Relaxed structures from a DFT study of these cases:
- Pt in place of one Si atom in the top plane of the Si-terminated tetragonal WSi2(112) surface
- Pt in place of one Si atom 0.5 Å below the Si-terminated tetragonal WSi2(112) surface
- Pt in place of one Si atom 2.5 Å below the Si-terminated tetragonal WSi2(112) surface
- Pt in place of one Si atom 4.4 Å below the Si-terminated tetragonal WSi2(112) surface

They can include metastable forms, forms that only their symmetry keeps from distorting, and reference structures, such as a clean host or a free molecule. Many lattices were held, and may come from another functional. Learned potentials proposed many of the starting structures, and made any amorphous part.

A slab (1 Pt, 47 Si and 20 W atoms), relaxed in rev-vdW-DF2 with the first 20 atoms held:
68
Lattice="9.1245 0 0 -4.5622 9.0855 0 0 0 24" pbc="T T F"
Si 2.281 3.577 5.5
Si 6.843 3.577 5.5
Si -2.281 8.12 5.5
Si 2.281 8.12 5.5
Si 0 2.423 6.17
Si 4.562 2.423 6.17
Si 0 6.966 6.17
Si 4.562 6.966 6.17
W 2.281 1.302 6.821
W 6.843 1.302 6.821
W -2.281 5.844 6.821
W 2.281 5.844 6.821
Si 0 0.18 7.473
Si 4.562 0.18 7.473
Si 0 4.723 7.473
Si 4.562 4.723 7.473
Si 2.281 3.569 8.143
Si 6.843 3.569 8.143
Si -2.281 8.111 8.143
Si 2.281 8.111 8.143
W 0.002 2.44 8.816
W 4.561 2.439 8.817
W 0.001 6.979 8.813
W 4.561 6.979 8.816
Si 2.281 1.302 9.419
Si 6.841 1.301 9.414
Si -2.282 5.842 9.418
Si 2.279 5.84 9.415
Si 0.003 0.155 10.109
Si 4.562 0.156 10.107
Si -0.003 4.698 10.124
Si 4.567 4.695 10.119
W 2.285 3.573 10.77
W 6.84 3.571 10.767
W -2.281 8.111 10.757
W 2.283 8.107 10.759
Si -0.012 2.445 11.457
Si 4.563 2.452 11.468
Si -0.003 6.983 11.452
Si 4.564 6.984 11.465
Si 2.28 1.299 12.099
Si 6.84 1.288 12.082
Si -2.28 5.837 12.097
Si 2.287 5.834 12.099
W 0.006 0.162 12.721
W 4.551 0.157 12.717
W -0.007 4.696 12.753
W 4.576 4.703 12.774
Si 2.252 3.549 13.349
Si 2.298 8.085 13.339
Si 6.852 3.541 13.404
Si -2.292 8.106 13.352
Si -0.026 2.448 14.234
Si 0.008 7.037 14.164
Si 4.558 6.992 14.237
Si 4.615 2.459 14.261
W 6.827 1.2 14.612
W 2.269 1.283 14.662
W 2.289 5.802 14.655
W -2.283 5.86 14.652
Si -0.002 0.184 15.326
Si 4.56 0.196 15.347
Si 4.706 4.721 15.458
Si 0.04 4.988 15.45
Si 2.643 3.487 15.793
Si 2.28 8.035 15.844
Pt -1.678 3.482 15.923
Si -2.29 8.047 15.875

A slab (1 Pt, 47 Si and 20 W atoms), relaxed in rev-vdW-DF2 with the first 20 atoms held:
68
Lattice="9.1245 0 0 -4.5622 9.0855 0 0 0 24" pbc="T T F"
Si 2.281 3.577 5.5
Si 6.843 3.577 5.5
Si -2.281 8.12 5.5
Si 2.281 8.12 5.5
Si 0 2.423 6.17
Si 4.562 2.423 6.17
Si 0 6.966 6.17
Si 4.562 6.966 6.17
W 2.281 1.302 6.821
W 6.843 1.302 6.821
W -2.281 5.844 6.821
W 2.281 5.844 6.821
Si 0 0.18 7.473
Si 4.562 0.18 7.473
Si 0 4.723 7.473
Si 4.562 4.723 7.473
Si 2.281 3.569 8.143
Si 6.843 3.569 8.143
Si -2.281 8.111 8.143
Si 2.281 8.111 8.143
W -0.004 2.436 8.817
W 4.565 2.439 8.817
W 0.003 6.98 8.806
W 4.559 6.981 8.814
Si 2.278 1.3 9.422
Si 6.844 1.301 9.421
Si -2.286 5.838 9.415
Si 2.284 5.84 9.413
Si 0.002 0.155 10.119
Si 4.562 0.166 10.108
Si 0 4.689 10.117
Si 4.567 4.695 10.115
W 2.27 3.564 10.753
W 6.854 3.566 10.784
W -2.284 8.11 10.758
W 2.283 8.118 10.773
Si -0.006 6.976 11.385
Si -0.008 2.431 11.473
Si 4.57 2.457 11.481
Si 4.565 6.981 11.465
Si 2.281 1.293 12.102
Si 6.841 1.298 12.104
Si -2.291 5.822 12.096
Si 2.294 5.836 12.093
W 4.552 0.149 12.715
W 0.011 4.714 12.74
W 4.552 4.707 12.716
W 0.01 0.14 12.764
Si 2.305 3.546 13.334
Si -2.277 8.085 13.369
Si 2.275 8.097 13.382
Si 6.833 3.562 13.501
Si 0.015 6.955 13.904
Si 4.546 6.96 14.226
Si -0.044 2.466 14.299
Si 4.588 2.528 14.298
W 6.835 1.213 14.612
W 2.292 1.276 14.649
W -2.294 5.85 14.642
W 2.288 5.803 14.661
Si -0.002 0.22 15.373
Si 4.561 0.334 15.388
Si -0.111 4.702 15.425
Si 4.62 4.743 15.397
Si 2.06 3.49 15.79
Si -2.278 8.049 15.879
Si 2.206 8.024 15.901
Pt -0.048 7.123 16.248

A slab (1 Pt, 47 Si and 20 W atoms), relaxed in rev-vdW-DF2 with the first 20 atoms held:
68
Lattice="9.1245 0 0 -4.5622 9.0855 0 0 0 24" pbc="T T F"
Si 2.281 3.577 5.5
Si 6.843 3.577 5.5
Si -2.281 8.12 5.5
Si 2.281 8.12 5.5
Si 0 2.423 6.17
Si 4.562 2.423 6.17
Si 0 6.966 6.17
Si 4.562 6.966 6.17
W 2.281 1.302 6.821
W 6.843 1.302 6.821
W -2.281 5.844 6.821
W 2.281 5.844 6.821
Si 0 0.18 7.473
Si 4.562 0.18 7.473
Si 0 4.723 7.473
Si 4.562 4.723 7.473
Si 2.281 3.569 8.143
Si 6.843 3.569 8.143
Si -2.281 8.111 8.143
Si 2.281 8.111 8.143
W -0.001 2.437 8.817
W 4.562 2.436 8.815
W 0 6.98 8.819
W 4.562 6.984 8.814
Si 2.28 1.298 9.416
Si 6.843 1.298 9.416
Si -2.282 5.841 9.419
Si 2.281 5.842 9.418
Si 0.002 0.16 10.125
Si 4.564 0.151 10.113
Si 0.002 4.693 10.117
Si 4.563 4.698 10.112
W 2.286 3.565 10.756
W 6.84 3.565 10.757
W -2.285 8.109 10.764
W 2.286 8.109 10.764
Si -0.001 2.436 11.478
Si 4.563 2.437 11.46
Si -0.001 6.98 11.474
Si 4.561 6.993 11.457
Si 2.279 1.291 12.086
Si 6.849 1.291 12.086
Si -2.277 5.832 12.103
Si 2.278 5.832 12.101
W 4.563 0.156 12.724
W 0.001 4.692 12.734
W 4.564 4.709 12.721
W 0.002 0.157 12.76
Si 2.268 3.53 13.343
Si 6.861 3.531 13.345
Si -2.241 8.095 13.356
Si 2.244 8.094 13.355
Si 4.564 6.98 14.15
Si 4.562 2.471 14.238
Si 0.001 2.379 14.315
Si 0.002 7 14.332
W 2.362 1.261 14.62
W 6.768 1.259 14.62
W -2.282 5.793 14.656
W 2.289 5.794 14.652
Si -0.001 4.698 15.333
Si 4.56 4.744 15.335
Si 4.565 0.165 15.364
Pt 0.002 0.272 15.725
Si 2.367 3.477 15.828
Si 6.711 3.473 15.828
Si -2.6 8.031 15.805
Si 2.603 8.031 15.805

A slab (1 Pt, 47 Si and 20 W atoms), relaxed in rev-vdW-DF2 with the first 20 atoms held:
68
Lattice="9.1245 0 0 -4.5622 9.0855 0 0 0 24" pbc="T T F"
Si 2.281 3.577 5.5
Si 6.843 3.577 5.5
Si -2.281 8.12 5.5
Si 2.281 8.12 5.5
Si 0 2.423 6.17
Si 4.562 2.423 6.17
Si 0 6.966 6.17
Si 4.562 6.966 6.17
W 2.281 1.302 6.821
W 6.843 1.302 6.821
W -2.281 5.844 6.821
W 2.281 5.844 6.821
Si 0 0.18 7.473
Si 4.562 0.18 7.473
Si 0 4.723 7.473
Si 4.562 4.723 7.473
Si 2.281 3.569 8.143
Si 6.843 3.569 8.143
Si -2.281 8.111 8.143
Si 2.281 8.111 8.143
W 0.003 2.441 8.814
W 4.56 2.44 8.811
W -0.002 6.979 8.814
W 4.564 6.979 8.817
Si 2.281 1.3 9.419
Si 6.843 1.3 9.431
Si -2.282 5.837 9.419
Si 2.28 5.844 9.418
Si 0.004 0.159 10.113
Si 4.56 0.16 10.113
Si 0 4.698 10.112
Si 4.57 4.695 10.115
W 2.282 3.579 10.772
W 6.845 3.56 10.751
W -2.282 8.103 10.758
W 2.28 8.113 10.765
Si 0.002 6.981 11.45
Si -0.015 2.449 11.47
Si 4.585 2.443 11.47
Si 4.558 6.977 11.45
Si 2.281 1.285 12.083
Si -2.277 5.792 12.111
Si 2.275 5.851 12.091
Si 6.843 1.302 12.164
W 0.006 0.138 12.728
W 4.554 0.141 12.73
W 0.013 4.723 12.73
W 4.557 4.712 12.742
Si 2.295 3.538 13.341
Si -2.282 8.08 13.338
Si 2.273 8.068 13.369
Pt 6.85 3.389 13.579
Si -0.036 2.395 14.191
Si 4.536 2.408 14.214
Si 4.545 7.011 14.24
Si -0.008 7.014 14.262
W 2.273 5.781 14.649
W 2.272 1.248 14.655
W -2.293 5.854 14.66
W 6.826 1.072 14.818
Si -0.006 0.153 15.367
Si 4.508 0.15 15.366
Si -0.096 4.758 15.358
Si 4.459 4.753 15.358
Si 1.858 3.446 15.815
Si -2.356 8.032 15.848
Si 2.198 7.919 15.907
Si 6.3 3.423 15.969

A slab (1 Pt, 47 Si and 20 W atoms), relaxed in rev-vdW-DF2 with the first 20 atoms held:
68
Lattice="9.1245 0 0 -4.5622 9.0855 0 0 0 24" pbc="T T F"
Si 2.281 3.577 5.5
Si 6.843 3.577 5.5
Si -2.281 8.12 5.5
Si 2.281 8.12 5.5
Si 0 2.423 6.17
Si 4.562 2.423 6.17
Si 0 6.966 6.17
Si 4.562 6.966 6.17
W 2.281 1.302 6.821
W 6.843 1.302 6.821
W -2.281 5.844 6.821
W 2.281 5.844 6.821
Si 0 0.18 7.473
Si 4.562 0.18 7.473
Si 0 4.723 7.473
Si 4.562 4.723 7.473
Si 2.281 3.569 8.143
Si 6.843 3.569 8.143
Si -2.281 8.111 8.143
Si 2.281 8.111 8.143
W -0.002 2.439 8.819
W 4.563 2.437 8.813
W 0.002 6.979 8.813
W 4.56 6.981 8.818
Si 2.276 1.297 9.418
Si 6.845 1.301 9.416
Si -2.28 5.838 9.42
Si 2.278 5.839 9.416
Si -0.001 0.157 10.11
Si 4.561 0.15 10.118
Si 0.001 4.694 10.123
Si 4.568 4.702 10.116
W 2.284 3.564 10.759
W 6.844 3.567 10.782
W -2.27 8.109 10.756
W 2.267 8.115 10.765
Si 4.561 2.439 11.405
Si -0.008 2.447 11.481
Si -0.006 6.97 11.459
Si 4.566 6.986 11.463
Si 2.262 1.289 12.098
Si 6.861 1.294 12.087
Si -2.281 5.825 12.11
Si 2.29 5.834 12.095
W 0.005 0.146 12.71
W 0.017 4.703 12.747
W 4.559 4.698 12.731
W 4.546 0.168 12.766
Si -2.304 8.084 13.346
Si 2.289 3.535 13.36
Si 2.286 8.1 13.354
Si 6.864 3.56 13.496
Si 4.633 2.438 13.949
Si 0.018 6.969 14.215
Si 4.551 7 14.234
Si -0.036 2.48 14.325
W 6.847 1.206 14.601
W 2.284 5.818 14.639
W 2.253 1.25 14.652
W -2.289 5.847 14.657
Si 0.006 0.202 15.333
Si -0.079 4.736 15.417
Si 4.608 4.816 15.447
Si 4.617 0.191 15.459
Si 2.222 3.533 15.834
Si -2.057 8.023 15.822
Si 2.328 8.024 15.844
Pt 4.351 2.5 16.262

A slab (1 Pt, 47 Si and 20 W atoms), relaxed in rev-vdW-DF2 with the first 20 atoms held:
68
Lattice="9.1245 0 0 -4.5622 9.0855 0 0 0 24" pbc="T T F"
Si 2.281 3.577 5.5
Si 6.843 3.577 5.5
Si -2.281 8.12 5.5
Si 2.281 8.12 5.5
Si 0 2.423 6.17
Si 4.562 2.423 6.17
Si 0 6.966 6.17
Si 4.562 6.966 6.17
W 2.281 1.302 6.821
W 6.843 1.302 6.821
W -2.281 5.844 6.821
W 2.281 5.844 6.821
Si 0 0.18 7.473
Si 4.562 0.18 7.473
Si 0 4.723 7.473
Si 4.562 4.723 7.473
Si 2.281 3.569 8.143
Si 6.843 3.569 8.143
Si -2.281 8.111 8.143
Si 2.281 8.111 8.143
W 0.001 2.44 8.809
W 4.56 2.443 8.779
W 0 6.983 8.804
W 4.56 6.976 8.812
Si 2.292 1.304 9.429
Si 6.83 1.304 9.429
Si -2.282 5.841 9.416
Si 2.283 5.84 9.417
Si 0.002 0.152 10.12
Si 4.563 4.646 10.147
Si 0.001 4.71 10.102
Si 4.563 0.186 10.164
W 2.234 3.583 10.743
W 6.894 3.584 10.738
W -2.291 8.096 10.756
W 2.287 8.096 10.758
Si 0.003 2.41 11.47
Si -0.001 6.953 11.454
Si 4.562 6.983 11.463
Pt 4.571 2.332 11.583
Si 2.327 1.276 12.113
Si 6.802 1.273 12.108
Si -2.283 5.826 12.1
Si 2.277 5.824 12.1
W -0.002 4.67 12.722
W 4.555 0 12.834
W 0.002 0.129 12.76
W 4.559 4.764 12.754
Si 2.281 3.527 13.331
Si 6.856 3.529 13.321
Si -2.29 8.06 13.357
Si 2.294 8.061 13.351
Si 4.539 2.396 14.207
Si -0.018 6.939 14.247
Si -0.015 2.433 14.251
Si 4.546 6.984 14.272
W 2.27 1.227 14.681
W 6.861 1.224 14.669
W -2.295 5.761 14.675
W 2.292 5.763 14.676
Si -0.035 0.171 15.397
Si 4.526 0.162 15.431
Si -0.052 4.701 15.367
Si 4.512 4.711 15.367
Si 2.047 3.443 15.841
Si 6.523 3.414 15.811
Si -2.511 7.96 15.845
Si 2.085 7.971 15.835
